Relaxed surfaces of Gd2PdAl3 (P21/m)

Miller indices refer to the conventional cell with roughly a = 7.2 Å, b = 4.5 Å, c = 7.8 Å, beta = 90.0°. A slab's termination, or an adsorbate's site, needn't be the most stable one. Unless it was free, the lattice is the bulk crystal's, which may come from another functional.

A (10-1) slab (24 Al, 16 Gd and 8 Pd atoms), relaxed in r2SCAN:
48
Lattice="4.4812 0 0 0 21.6136 0 0 0 23.8053" pbc="T T F"
Gd 1.12 3.606 7.836
Gd 3.361 9.019 7.766
Gd 1.12 14.413 7.836
Gd 3.361 19.826 7.766
Al 1.12 0.394 7.978
Al 1.12 11.201 7.978
Al 3.361 5.813 8.125
Al 3.361 16.62 8.125
Pd 1.12 6.867 8.633
Pd 1.12 17.674 8.633
Al 3.361 1.528 8.75
Al 3.361 12.335 8.75
Pd 3.361 3.853 9.849
Al 1.12 9.163 9.847
Pd 3.361 14.66 9.849
Al 1.12 19.97 9.847
Al 1.12 5.011 10.547
Al 1.12 15.818 10.547
Al 3.361 10.343 10.754
Al 3.361 21.149 10.754
Gd 3.361 7.204 10.864
Gd 3.361 18.011 10.864
Gd 1.12 1.754 10.968
Gd 1.12 12.561 10.968
Gd 3.361 4.092 12.838
Gd 3.361 14.899 12.838
Gd 1.12 9.449 12.942
Gd 1.12 20.255 12.942
Al 1.12 6.31 13.051
Al 1.12 17.117 13.051
Al 3.361 0.835 13.258
Al 3.361 11.642 13.258
Pd 1.12 1.993 13.956
Al 3.361 7.489 13.958
Pd 1.12 12.8 13.956
Al 3.361 18.296 13.958
Al 1.12 4.318 15.055
Al 1.12 15.125 15.055
Pd 3.361 9.786 15.173
Pd 3.361 20.593 15.173
Al 1.12 0.033 15.68
Al 1.12 10.84 15.68
Al 3.361 5.452 15.827
Al 3.361 16.259 15.827
Gd 3.361 2.24 15.969
Gd 1.12 7.634 16.039
Gd 3.361 13.047 15.969
Gd 1.12 18.441 16.039

A (101) slab (24 Al, 16 Gd and 8 Pd atoms), relaxed in r2SCAN:
48
Lattice="4.4812 0 0 0 20.9352 0 0 0 24.0398" pbc="T T F"
Gd 3.361 1.987 7.808
Gd 1.12 7.292 7.831
Gd 3.361 12.454 7.808
Gd 1.12 17.759 7.831
Al 3.361 5.214 7.892
Al 3.361 15.682 7.892
Pd 1.12 10.445 8.224
Pd 1.12 20.913 8.224
Al 3.361 9.448 8.616
Al 3.361 19.916 8.616
Al 1.12 4.165 8.71
Al 1.12 14.633 8.71
Al 1.12 1.813 9.924
Al 1.12 12.28 9.924
Al 3.361 7.105 9.954
Al 3.361 17.572 9.954
Pd 3.361 0.925 10.812
Pd 3.361 11.392 10.812
Gd 1.12 9.246 10.923
Gd 1.12 19.714 10.923
Gd 3.361 3.923 10.953
Al 1.12 6.064 10.956
Gd 3.361 14.391 10.953
Al 1.12 16.532 10.956
Gd 1.12 1.767 13.087
Gd 3.361 6.912 13.117
Al 3.361 10.094 13.084
Gd 1.12 12.235 13.087
Gd 3.361 17.38 13.117
Al 3.361 20.562 13.084
Pd 1.12 4.766 13.228
Pd 1.12 15.234 13.228
Al 3.361 3.878 14.116
Al 1.12 9.054 14.086
Al 3.361 14.346 14.116
Al 1.12 19.521 14.086
Al 3.361 1.525 15.33
Al 3.361 11.993 15.33
Al 1.12 6.71 15.424
Al 1.12 17.178 15.424
Pd 3.361 5.713 15.816
Pd 3.361 16.181 15.816
Al 1.12 0.476 16.148
Al 1.12 10.944 16.148
Gd 1.12 3.704 16.232
Gd 3.361 8.866 16.209
Gd 1.12 14.172 16.232
Gd 3.361 19.334 16.209

A (201) slab (24 Al, 16 Gd and 8 Pd atoms, net moment 0.1 μB), relaxed in r2SCAN:
48
Lattice="4.4812 0 0 0 17.0318 0 0 0 28.5534" pbc="T T F"
Al 3.361 1.017 8.158
Pd 1.12 2.104 8.286
Gd 3.361 4.125 8.465
Al 3.361 15.379 8.691
Gd 3.361 12.106 8.783
Al 1.12 14.119 9.28
Al 3.361 7.177 9.502
Al 1.12 5.911 9.944
Gd 1.12 9.114 10.142
Gd 1.12 0.091 10.279
Al 1.12 3.293 10.458
Pd 1.12 11.988 10.785
Pd 3.361 2.161 10.925
Gd 3.361 14.182 11.57
Al 3.361 11.066 11.739
Gd 3.361 4.972 12.027
Al 3.361 8.321 12.081
Al 3.361 0.166 12.621
Al 1.12 6.985 12.672
Al 1.12 15.843 13.218
Gd 1.12 2.146 13.396
Al 1.12 13.043 13.381
Gd 1.12 9.985 13.596
Pd 3.361 12.082 14.236
Pd 1.12 4.95 14.318
Gd 3.361 7.047 14.958
Al 3.361 3.988 15.172
Gd 3.361 14.886 15.157
Al 3.361 1.188 15.335
Al 3.361 10.047 15.881
Al 1.12 16.865 15.932
Al 1.12 8.711 16.473
Gd 1.12 12.06 16.526
Al 1.12 5.966 16.814
Gd 1.12 2.849 16.984
Pd 1.12 14.871 17.629
Pd 3.361 5.044 17.769
Al 3.361 13.739 18.095
Gd 3.361 16.941 18.275
Gd 3.361 7.918 18.412
Al 3.361 11.121 18.609
Al 1.12 9.854 19.051
Al 3.361 2.913 19.274
Gd 1.12 4.926 19.771
Al 1.12 1.653 19.862
Gd 1.12 12.907 20.088
Pd 3.361 14.928 20.268
Al 1.12 16.014 20.396

A (013) slab (60 Al, 40 Gd and 20 Pd atoms), relaxed in r2SCAN:
120
Lattice="7.1977 0 0 0.5013 31.1153 0 0 0 25.0841" pbc="T T F"
Gd 3.773 13.301 7.709
Gd 4.023 28.858 7.709
Gd 0.254 5.513 7.848
Gd 0.504 21.071 7.848
Al 2.551 3.04 7.94
Al 2.801 18.598 7.94
Pd 2.057 0.514 8.011
Al 1.573 8.359 8.002
Al 6.087 8.363 7.99
Pd 2.308 16.072 8.011
Al 1.824 23.917 8.002
Al 6.338 23.921 7.99
Al 4.548 0.755 8.141
Al 6.053 11.039 8.065
Al 4.798 16.312 8.141
Al 6.303 26.596 8.065
Al 1.55 11.059 8.19
Al 1.801 26.617 8.19
Pd 5.113 3.26 8.305
Gd 7.386 13.818 8.322
Pd 5.363 18.818 8.305
Gd 7.637 29.376 8.322
Gd 3.816 5.96 8.377
Gd 4.066 21.517 8.377
Gd 0.141 1.777 9.796
Gd 3.834 9.527 9.787
Gd 0.392 17.334 9.796
Gd 4.085 25.084 9.787
Al 2.768 14.938 10.138
Al 3.018 30.496 10.138
Pd 2.552 12.34 10.226
Pd 5.467 14.929 10.189
Pd 2.803 27.898 10.226
Pd 5.718 30.486 10.189
Al 1.656 4.506 10.319
Al 6.029 4.57 10.323
Al 5.229 12.344 10.311
Al 1.906 20.063 10.319
Al 6.28 20.127 10.323
Al 5.48 27.901 10.311
Al 1.67 7.175 10.412
Al 5.979 7.204 10.39
Al 1.921 22.732 10.412
Al 6.23 22.762 10.39
Gd 0.253 9.92 10.739
Gd 0.504 25.478 10.739
Gd 3.84 2.252 10.755
Gd 4.091 17.81 10.755
Gd 0.533 13.424 12.062
Gd 0.783 28.981 12.062
Gd 3.824 5.658 12.308
Gd 4.075 21.216 12.308
Al 6.038 0.629 12.355
Al 1.597 0.711 12.416
Al 2.878 10.982 12.433
Al 6.289 16.186 12.355
Al 1.847 16.268 12.416
Al 3.128 26.54 12.433
Pd 2.451 8.455 12.52
Pd 2.702 24.013 12.52
Pd 5.499 11.112 12.564
Pd 5.749 26.67 12.564
Al 6.102 3.299 12.669
Al 1.661 3.381 12.729
Al 5.072 8.585 12.651
Al 1.912 18.938 12.729
Al 6.353 18.856 12.669
Al 5.323 24.142 12.651
Gd 4.125 13.909 12.776
Gd 4.376 29.467 12.776
Gd 0.219 6.143 13.022
Gd 0.47 21.701 13.022
Gd 3.859 1.757 14.33
Gd 0.499 9.647 14.345
Gd 4.11 17.315 14.33
Gd 0.749 25.205 14.345
Al 1.971 12.363 14.694
Al 6.279 12.392 14.672
Al 2.221 27.921 14.694
Al 6.53 27.95 14.672
Al 2.72 7.223 14.773
Al 1.921 14.997 14.761
Al 6.294 15.061 14.765
Al 2.971 22.781 14.773
Al 2.171 30.555 14.761
Al 6.545 30.619 14.765
Pd 2.483 4.638 14.895
Al 5.182 4.629 14.946
Pd 5.397 7.227 14.858
Pd 2.733 20.196 14.895
Al 5.432 20.187 14.946
Pd 5.648 22.785 14.858
Gd 0.36 2.233 15.288
Gd 4.116 10.04 15.297
Gd 0.611 17.79 15.288
Gd 4.366 25.598 15.297
Gd 4.134 13.607 16.707
Gd 4.385 29.165 16.707
Pd 2.586 0.749 16.779
Gd 0.563 5.749 16.762
Pd 2.837 16.307 16.779
Gd 0.814 21.306 16.762
Al 3.151 3.255 16.943
Al 6.4 8.508 16.894
Al 3.402 18.812 16.943
Al 6.65 24.065 16.894
Al 1.897 8.528 17.019
Al 2.147 24.086 17.019
Al 5.148 0.97 17.144
Pd 5.642 3.495 17.073
Al 1.862 11.204 17.094
Al 6.376 11.208 17.082
Al 5.399 16.527 17.144
Pd 5.892 19.053 17.073
Al 2.113 26.762 17.094
Al 6.627 26.765 17.082
Gd 0.498 14.054 17.236
Gd 0.749 29.612 17.236
Gd 4.177 6.266 17.375
Gd 4.428 21.824 17.375
